Relaxed crystal structures

Mg7PtV16O48 (P-1), relaxed in r2SCAN:
{"group": "P-1", "cell": {"a": 9.751, "b": 9.612, "c": 9.346, "alpha": 104.92, "beta": 103.71, "gamma": 91.29}, "sites": [["Pt", "1a", 0, 0, 0], ["Mg", "2i", 0.7394, 0.2512, -0.0124], ["Mg", "1e", 0.5, 0.5, 0], ["Mg", "2i", 0.8694, 0.1247, 0.4981], ["Mg", "2i", 0.6238, 0.3752, 0.4983], ["V", "2i", 0.3317, 0.3278, 0.1998], ["V", "2i", 0.0831, 0.5793, 0.2008], ["V", "2i", 0.8349, 0.8307, 0.2002], ["V", "2i", 0.5837, 0.0802, 0.1969], ["V", "2i", 0.2061, 0.4601, 0.7039], ["V", "2i", 0.9567, 0.7146, 0.7078], ["V", "2i", 0.6908, 0.9542, 0.6806], ["V", "2i", 0.4462, 0.2025, 0.6889], ["O", "2i", 0.3635, 0.3624, 0.0458], ["O", "2i", 0.1187, 0.6125, 0.0482], ["O", "2i", 0.8715, 0.8668, 0.0446], ["O", "2i", 0.612, 0.1142, 0.0411], ["O", "2i", 0.2404, 0.4911, 0.5499], ["O", "2i", 0.9955, 0.7464, 0.5564], ["O", "2i", 0.7312, 0.9789, 0.5244], ["O", "2i", 0.4817, 0.2394, 0.5363], ["O", "2i", 0.2124, 0.2094, 0.2985], ["O", "2i", 0.9636, 0.4595, 0.2976], ["O", "2i", 0.723, 0.7168, 0.3063], ["O", "2i", 0.4825, 0.9716, 0.3199], ["O", "2i", 0.0886, 0.3435, 0.8061], ["O", "2i", 0.8406, 0.5944, 0.8042], ["O", "2i", 0.5886, 0.844, 0.8025], ["O", "2i", 0.3359, 0.0917, 0.8082], ["O", "2i", 0.4409, 0.4431, 0.3507], ["O", "2i", 0.1935, 0.692, 0.3538], ["O", "2i", 0.9458, 0.9415, 0.3507], ["O", "2i", 0.6939, 0.1958, 0.3465], ["O", "2i", 0.3204, 0.5694, 0.856], ["O", "2i", 0.069, 0.8287, 0.8668], ["O", "2i", 0.7863, 0.0837, 0.8213], ["O", "2i", 0.5579, 0.3144, 0.8419]]}

Mg5PtV12O36 (P-1), relaxed in r2SCAN:
{"group": "P-1", "cell": {"a": 8.558, "b": 8.323, "c": 9.354, "alpha": 104.93, "beta": 105.46, "gamma": 75.93}, "sites": [["Pt", "1a", 0, 0, 0], ["Mg", "2i", 0.6609, 0.3368, 0.0058], ["Mg", "2i", 0.8211, 0.1655, 0.4985], ["Mg", "1h", 0.5, 0.5, 0.5], ["V", "2i", 0.3253, 0.3287, 0.1322], ["V", "2i", 0.9976, 0.6705, 0.1309], ["V", "2i", 0.6478, 0.9966, 0.143], ["V", "2i", 0.1645, 0.4982, 0.6312], ["V", "2i", 0.832, 0.8301, 0.6327], ["V", "2i", 0.4908, 0.1597, 0.6369], ["O", "2i", 0.3598, 0.363, 0.3193], ["O", "2i", 0.043, 0.7038, 0.3174], ["O", "2i", 0.6802, 0.0201, 0.3318], ["O", "2i", 0.1977, 0.5268, 0.8174], ["O", "2i", 0.8713, 0.866, 0.8243], ["O", "2i", 0.5242, 0.198, 0.8249], ["O", "2i", 0.2094, 0.212, 0.9061], ["O", "2i", 0.8837, 0.5477, 0.9124], ["O", "2i", 0.5666, 0.8904, 0.9112], ["O", "2i", 0.0493, 0.3859, 0.4093], ["O", "2i", 0.7216, 0.7179, 0.4128], ["O", "2i", 0.3803, 0.0497, 0.408], ["O", "2i", 0.4392, 0.441, 0.0913], ["O", "2i", 0.1093, 0.7857, 0.0804], ["O", "2i", 0.7401, 0.135, 0.1197], ["O", "2i", 0.2773, 0.6128, 0.5917], ["O", "2i", 0.9439, 0.9421, 0.5924], ["O", "2i", 0.5984, 0.2781, 0.5957]]}

Mg6V11TcO36 (Cm), relaxed in r2SCAN:
{"group": "Cm", "cell": {"a": 13.104, "b": 10.46, "c": 9.318, "beta": 108.59}, "sites": [["Tc", "2a", 0.3143, 0, 0.1331], ["Mg", "2a", 0.0054, 0, 0.0015], ["Mg", "4b", -0.0033, 0.3338, 0.001], ["Mg", "4b", 0.0011, 0.1669, 0.4995], ["Mg", "2a", 0.4961, 0, 0.5], ["V", "4b", 0.3321, 0.339, 0.1356], ["V", "4b", 0.326, 0.168, 0.6349], ["V", "2a", 0.8308, 0, 0.6337], ["V", "2a", 0.6678, 0, 0.8601], ["V", "4b", 0.6734, 0.3271, 0.8627], ["V", "4b", 0.6701, 0.1652, 0.3657], ["V", "2a", 0.1789, 0, 0.3659], ["O", "2a", 0.353, 0, 0.3357], ["O", "4b", 0.3646, 0.3369, 0.3227], ["O", "4b", 0.3572, 0.1652, 0.8228], ["O", "2a", 0.8674, 0, 0.8205], ["O", "2a", 0.6343, 0, 0.6732], ["O", "4b", 0.6403, 0.3361, 0.6752], ["O", "4b", 0.6357, 0.165, 0.1788], ["O", "2a", 0.1516, 0, 0.1734], ["O", "2a", 0.2131, 0, 0.9169], ["O", "4b", 0.2182, 0.3373, 0.9003], ["O", "4b", 0.217, 0.1691, 0.4112], ["O", "2a", 0.7171, 0, 0.4099], ["O", "2a", 0.7784, 0, 0.0878], ["O", "4b", 0.7832, 0.3206, 0.0862], ["O", "4b", 0.7826, 0.1652, 0.591], ["O", "2a", 0.2819, 0, 0.5868], ["O", "2a", 0.4375, 0, 0.0904], ["O", "4b", 0.4476, 0.3403, 0.0941], ["O", "4b", 0.4422, 0.169, 0.5982], ["O", "2a", 0.9451, 0, 0.5903], ["O", "2a", 0.5537, 0, 0.9034], ["O", "4b", 0.5584, 0.3261, 0.9023], ["O", "4b", 0.5547, 0.1651, 0.4059], ["O", "2a", 0.0614, 0, 0.3976]]}

Mg6IrV11O36 (Cm), relaxed in r2SCAN:
{"group": "Cm", "cell": {"a": 13.072, "b": 10.439, "c": 9.353, "beta": 108.34}, "sites": [["Ir", "2a", 0.3026, 0, 0.1334], ["Mg", "2a", 0.0065, 0, 0.0005], ["Mg", "4b", -0.0077, 0.3391, 0.0059], ["Mg", "4b", 0.0001, 0.1682, 0.5001], ["Mg", "2a", 0.499, 0, 0.4999], ["V", "4b", 0.3326, 0.3392, 0.1363], ["V", "4b", 0.3256, 0.1686, 0.6348], ["V", "2a", 0.8309, 0, 0.6346], ["V", "2a", 0.6678, 0, 0.8609], ["V", "4b", 0.674, 0.327, 0.8605], ["V", "4b", 0.6702, 0.1651, 0.3645], ["V", "2a", 0.1791, 0, 0.3702], ["O", "2a", 0.3551, 0, 0.338], ["O", "4b", 0.3646, 0.3362, 0.3223], ["O", "4b", 0.3565, 0.1667, 0.8214], ["O", "2a", 0.8685, 0, 0.8202], ["O", "2a", 0.6352, 0, 0.6747], ["O", "4b", 0.6395, 0.3344, 0.6736], ["O", "4b", 0.6347, 0.1654, 0.1789], ["O", "2a", 0.1537, 0, 0.1753], ["O", "2a", 0.2166, 0, 0.911], ["O", "4b", 0.2193, 0.3374, 0.9004], ["O", "4b", 0.2179, 0.1691, 0.4106], ["O", "2a", 0.7173, 0, 0.4085], ["O", "2a", 0.7778, 0, 0.0886], ["O", "4b", 0.7831, 0.3197, 0.0863], ["O", "4b", 0.7825, 0.1649, 0.5909], ["O", "2a", 0.2796, 0, 0.5864], ["O", "2a", 0.4335, 0, 0.0876], ["O", "4b", 0.4485, 0.3419, 0.0952], ["O", "4b", 0.4419, 0.168, 0.5975], ["O", "2a", 0.9449, 0, 0.5894], ["O", "2a", 0.5537, 0, 0.9044], ["O", "4b", 0.5599, 0.3281, 0.9029], ["O", "4b", 0.5552, 0.1655, 0.4068], ["O", "2a", 0.0605, 0, 0.3976]]}

Mg6IrV11O36 (Cm), no spin, relaxed in r2SCAN:
{"group": "Cm", "cell": {"a": 13.018, "b": 10.508, "c": 9.318, "beta": 108.43}, "sites": [["Ir", "2a", 0.3058, 0, 0.1265], ["Mg", "2a", 0.0056, 0, 0.0015], ["Mg", "4b", -0.0055, 0.3328, 0.0042], ["Mg", "4b", 0.0032, 0.1663, 0.4995], ["Mg", "2a", 0.4909, 0, 0.4954], ["V", "4b", 0.3334, 0.3404, 0.1383], ["V", "4b", 0.3245, 0.1691, 0.6353], ["V", "2a", 0.8318, 0, 0.6333], ["V", "2a", 0.665, 0, 0.8584], ["V", "4b", 0.675, 0.3222, 0.8624], ["V", "4b", 0.6695, 0.1645, 0.3667], ["V", "2a", 0.1846, 0, 0.3661], ["O", "2a", 0.345, 0, 0.3366], ["O", "4b", 0.3661, 0.3377, 0.3247], ["O", "4b", 0.3552, 0.1648, 0.8238], ["O", "2a", 0.8687, 0, 0.8199], ["O", "2a", 0.6287, 0, 0.6718], ["O", "4b", 0.6421, 0.3373, 0.6752], ["O", "4b", 0.6357, 0.1644, 0.1798], ["O", "2a", 0.1545, 0, 0.1694], ["O", "2a", 0.2125, 0, 0.9199], ["O", "4b", 0.2182, 0.3395, 0.8965], ["O", "4b", 0.2159, 0.1713, 0.413], ["O", "2a", 0.7172, 0, 0.4108], ["O", "2a", 0.7778, 0, 0.0886], ["O", "4b", 0.7853, 0.3169, 0.0846], ["O", "4b", 0.7821, 0.1641, 0.5927], ["O", "2a", 0.2831, 0, 0.5859], ["O", "2a", 0.4339, 0, 0.0876], ["O", "4b", 0.4497, 0.3433, 0.096], ["O", "4b", 0.4414, 0.1711, 0.5992], ["O", "2a", 0.9467, 0, 0.5894], ["O", "2a", 0.5522, 0, 0.906], ["O", "4b", 0.5596, 0.3234, 0.9023], ["O", "4b", 0.5526, 0.1635, 0.4055], ["O", "2a", 0.0654, 0, 0.3964]]}

Mg5SnV12O36 (C2/m), relaxed in r2SCAN:
{"group": "C2/m", "cell": {"a": 13.164, "b": 10.457, "c": 9.336, "beta": 108.07}, "sites": [["Mg", "2a", 0, 0, 0], ["Mg", "4g", 0, 0.3326, 0], ["Mg", "4h", 0, 0.1564, 0.5], ["Sn", "2d", 0, 0.5, 0.5], ["V", "4i", 0.1784, 0, 0.3636], ["V", "4i", 0.3244, 0, 0.1248], ["V", "8j", 0.1724, 0.3286, 0.3611], ["V", "8j", 0.1731, 0.1672, 0.8655], ["O", "4i", 0.066, 0, 0.4138], ["O", "4i", 0.1353, 0, 0.177], ["O", "4i", 0.2185, 0, 0.9119], ["O", "4i", 0.2982, 0, 0.5919], ["O", "4i", 0.3458, 0, 0.3111], ["O", "4i", 0.4449, 0, 0.0994], ["O", "8j", 0.0562, 0.3116, 0.3971], ["O", "8j", 0.0582, 0.1662, 0.9053], ["O", "8j", 0.1404, 0.3307, 0.1742], ["O", "8j", 0.1417, 0.1633, 0.679], ["O", "8j", 0.2176, 0.3329, 0.9127], ["O", "8j", 0.2241, 0.1651, 0.4107]]}

Mg5SnV12O36 (C2/m), no spin, relaxed in r2SCAN:
{"group": "C2/m", "cell": {"a": 13.164, "b": 10.456, "c": 9.336, "beta": 108.07}, "sites": [["Mg", "2a", 0, 0, 0], ["Mg", "4g", 0, 0.3326, 0], ["Mg", "4h", 0, 0.1564, 0.5], ["Sn", "2d", 0, 0.5, 0.5], ["V", "4i", 0.1784, 0, 0.3635], ["V", "4i", 0.3244, 0, 0.1248], ["V", "8j", 0.1724, 0.3286, 0.3611], ["V", "8j", 0.1731, 0.1672, 0.8655], ["O", "4i", 0.066, 0, 0.4138], ["O", "4i", 0.1353, 0, 0.177], ["O", "4i", 0.2185, 0, 0.9119], ["O", "4i", 0.2982, 0, 0.5919], ["O", "4i", 0.3458, 0, 0.3111], ["O", "4i", 0.4449, 0, 0.0994], ["O", "8j", 0.0562, 0.3116, 0.3971], ["O", "8j", 0.0582, 0.1662, 0.9053], ["O", "8j", 0.1404, 0.3307, 0.1742], ["O", "8j", 0.1417, 0.1633, 0.6789], ["O", "8j", 0.2176, 0.3329, 0.9127], ["O", "8j", 0.2241, 0.1651, 0.4107]]}

Mg5PtV12O36 (C2/m), relaxed in r2SCAN:
{"group": "C2/m", "cell": {"a": 13.011, "b": 10.438, "c": 9.289, "beta": 108.66}, "sites": [["Pt", "2a", 0, 0, 0], ["Mg", "4g", 0, 0.3333, 0], ["Mg", "4h", 0, 0.1716, 0.5], ["Mg", "2d", 0, 0.5, 0.5], ["V", "4i", 0.3279, 0, 0.1342], ["V", "8j", 0.3247, 0.3332, 0.1379], ["V", "8j", 0.3259, 0.1664, 0.6361], ["V", "4i", 0.8279, 0, 0.6342], ["O", "4i", 0.3582, 0, 0.3229], ["O", "8j", 0.3596, 0.3322, 0.3272], ["O", "8j", 0.358, 0.1666, 0.8245], ["O", "4i", 0.865, 0, 0.8279], ["O", "4i", 0.214, 0, 0.9078], ["O", "8j", 0.2175, 0.335, 0.9116], ["O", "8j", 0.2171, 0.1664, 0.4094], ["O", "4i", 0.7197, 0, 0.4104], ["O", "4i", 0.4452, 0, 0.0971], ["O", "8j", 0.4426, 0.3325, 0.0962], ["O", "8j", 0.4427, 0.1649, 0.5976], ["O", "4i", 0.9434, 0, 0.5962]]}

Mg5PtV12O36 (C2/m), no spin, relaxed in r2SCAN:
{"group": "C2/m", "cell": {"a": 13.011, "b": 10.439, "c": 9.289, "beta": 108.67}, "sites": [["Pt", "2a", 0, 0, 0], ["Mg", "4g", 0, 0.3333, 0], ["Mg", "4h", 0, 0.1716, 0.5], ["Mg", "2d", 0, 0.5, 0.5], ["V", "4i", 0.3278, 0, 0.1342], ["V", "8j", 0.3247, 0.3332, 0.1378], ["V", "8j", 0.3259, 0.1664, 0.6361], ["V", "4i", 0.8279, 0, 0.6343], ["O", "4i", 0.3582, 0, 0.3229], ["O", "8j", 0.3596, 0.3322, 0.3272], ["O", "8j", 0.358, 0.1666, 0.8244], ["O", "4i", 0.865, 0, 0.8279], ["O", "4i", 0.214, 0, 0.9079], ["O", "8j", 0.2175, 0.335, 0.9116], ["O", "8j", 0.2171, 0.1664, 0.4094], ["O", "4i", 0.7197, 0, 0.4105], ["O", "4i", 0.4452, 0, 0.0971], ["O", "8j", 0.4426, 0.3325, 0.0963], ["O", "8j", 0.4427, 0.1649, 0.5976], ["O", "4i", 0.9434, 0, 0.5962]]}

Mg5PtV12O36 (P-1), relaxed in r2SCAN:
{"group": "P-1", "cell": {"a": 9.412, "b": 10.332, "c": 7.685, "alpha": 117.74, "beta": 107.67, "gamma": 90.79}, "sites": [["Pt", "1a", 0, 0, 0], ["Mg", "2i", 0.9921, 0.3351, 0.9907], ["Mg", "2i", 0.4983, 0.1681, -0.0091], ["Mg", "1e", 0.5, 0.5, 0], ["V", "2i", 0.1995, 0.2162, 0.6595], ["V", "2i", 0.1996, 0.5515, 0.6652], ["V", "2i", 0.204, 0.8845, 0.6704], ["V", "2i", 0.6984, 0.3933, 0.6619], ["V", "2i", 0.7103, 0.7307, 0.6729], ["V", "2i", 0.6763, 0.0579, 0.6369], ["O", "2i", 0.0471, 0.2385, 0.7262], ["O", "2i", 0.0495, 0.574, 0.7362], ["O", "2i", 0.0502, 0.9144, 0.7441], ["O", "2i", 0.548, 0.4163, 0.7331], ["O", "2i", 0.5642, 0.7506, 0.7519], ["O", "2i", 0.5209, 0.0723, 0.7043], ["O", "2i", 0.2983, 0.1373, 0.4215], ["O", "2i", 0.302, 0.4719, 0.4305], ["O", "2i", 0.3242, 0.8079, 0.4613], ["O", "2i", 0.8117, 0.3162, 0.4328], ["O", "2i", 0.8085, 0.6496, 0.4369], ["O", "2i", 0.8, 0.9832, 0.4285], ["O", "2i", 0.3497, 0.2968, 0.8812], ["O", "2i", 0.3528, 0.6284, 0.8848], ["O", "2i", 0.3527, 0.957, 0.8908], ["O", "2i", 0.8512, 0.4629, 0.8813], ["O", "2i", 0.8708, 0.8028, 0.8947], ["O", "2i", 0.8165, 0.1566, 0.8586]]}

Mg5PtV12O36 (P-1), no spin, relaxed in r2SCAN:
{"group": "P-1", "cell": {"a": 9.92, "b": 10.395, "c": 7.633, "alpha": 118.08, "beta": 117.62, "gamma": 70.35}, "sites": [["Pt", "1a", 0, 0, 0], ["Mg", "2i", 0.9959, 0.3378, 0.9961], ["Mg", "2i", 0.497, 0.3343, -0.0093], ["Mg", "1d", 0.5, 0, 0], ["V", "2i", 0.1969, 0.1501, 0.658], ["V", "2i", 0.1936, 0.4862, 0.6576], ["V", "2i", 0.2001, 0.8184, 0.6665], ["V", "2i", 0.694, 0.4915, 0.658], ["V", "2i", 0.697, 0.8262, 0.6558], ["V", "2i", 0.6785, 0.1652, 0.6412], ["O", "2i", 0.0426, 0.2227, 0.7233], ["O", "2i", 0.0402, 0.5591, 0.7247], ["O", "2i", 0.0434, 0.8994, 0.7363], ["O", "2i", 0.5438, 0.5636, 0.7322], ["O", "2i", 0.5458, 0.897, 0.7297], ["O", "2i", 0.5199, 0.2292, 0.7011], ["O", "2i", 0.3007, 0.0371, 0.426], ["O", "2i", 0.3009, 0.3731, 0.4279], ["O", "2i", 0.3237, 0.7034, 0.46], ["O", "2i", 0.812, 0.3765, 0.4337], ["O", "2i", 0.808, 0.7124, 0.4341], ["O", "2i", 0.8004, 0.049, 0.4298], ["O", "2i", 0.3492, 0.1789, 0.8861], ["O", "2i", 0.348, 0.5141, 0.8842], ["O", "2i", 0.3506, 0.8449, 0.8939], ["O", "2i", 0.8497, 0.5112, 0.8828], ["O", "2i", 0.8591, 0.8529, 0.8862], ["O", "2i", 0.8211, 0.2159, 0.8698]]}

Mg5PtV12O36 (P-1), relaxed in r2SCAN:
{"group": "P-1", "cell": {"a": 9.919, "b": 10.395, "c": 7.633, "alpha": 118.08, "beta": 117.6, "gamma": 70.35}, "sites": [["Pt", "1a", 0, 0, 0], ["Mg", "2i", 0.9958, 0.3378, 0.9961], ["Mg", "2i", 0.497, 0.3343, -0.0093], ["Mg", "1d", 0.5, 0, 0], ["V", "2i", 0.197, 0.1501, 0.6581], ["V", "2i", 0.1936, 0.4862, 0.6577], ["V", "2i", 0.2001, 0.8184, 0.6666], ["V", "2i", 0.6941, 0.4915, 0.6581], ["V", "2i", 0.697, 0.8262, 0.6558], ["V", "2i", 0.6784, 0.1652, 0.6411], ["O", "2i", 0.0426, 0.2227, 0.7234], ["O", "2i", 0.0402, 0.5592, 0.7248], ["O", "2i", 0.0434, 0.8994, 0.7363], ["O", "2i", 0.5439, 0.5636, 0.7323], ["O", "2i", 0.5458, 0.897, 0.7297], ["O", "2i", 0.5198, 0.2292, 0.7011], ["O", "2i", 0.3007, 0.0371, 0.4261], ["O", "2i", 0.3009, 0.3731, 0.4278], ["O", "2i", 0.3237, 0.7034, 0.46], ["O", "2i", 0.812, 0.3765, 0.4336], ["O", "2i", 0.808, 0.7123, 0.4341], ["O", "2i", 0.8004, 0.049, 0.4297], ["O", "2i", 0.3493, 0.1789, 0.8861], ["O", "2i", 0.348, 0.5141, 0.8842], ["O", "2i", 0.3506, 0.8448, 0.894], ["O", "2i", 0.8498, 0.5112, 0.8829], ["O", "2i", 0.859, 0.853, 0.8861], ["O", "2i", 0.821, 0.2159, 0.8697]]}
